Relaxed surfaces of ZrNCl (R-3m)

Miller indices refer to the conventional cell with roughly a = 3.6 Å, c = 27.1 Å. A slab's termination, or an adsorbate's site, needn't be the most stable one. Unless it was free, the lattice is the bulk crystal's, which may come from another functional.

A (0001) slab (4 Cl, 4 N and 4 Zr atoms), relaxed in r2SCAN+rVV10:
12
Lattice="3.5723 0 0 -1.7862 3.0937 0 0 0 30.2034" pbc="T T F"
Cl 0 0 7.318
Zr 0 2.062 9.133
N 1.786 1.031 9.597
N 0 2.062 11.318
Zr 1.786 1.031 11.782
Cl 0 0 13.594
Cl 0 2.062 16.609
Zr 1.786 1.031 18.421
N 0 0 18.885
N 1.786 1.031 20.606
Zr 0 0 21.071
Cl 0 2.062 22.885

A (0001) slab (6 Cl, 6 N and 6 Zr atoms), relaxed in r2SCAN+rVV10 with the first 6 atoms held:
18
Lattice="3.5723 0 0 -1.7862 3.0937 0 0 0 39.2372" pbc="T T F"
Cl 0 2.062 16.534
Zr 1.786 1.031 18.319
N 0 0 18.769
N 1.786 1.031 20.469
Zr 0 0 20.918
Cl 0 2.062 22.703
Cl 0 0 7.244
Zr 0 2.062 9.058
N 1.786 1.031 9.523
N 0 2.062 11.242
Zr 1.786 1.031 11.708
Cl 0 0 13.519
Cl 1.786 1.031 25.718
Zr 0 0 27.529
N 0 2.062 27.995
N 0 0 29.714
Zr 0 2.062 30.179
Cl 1.786 1.031 31.993
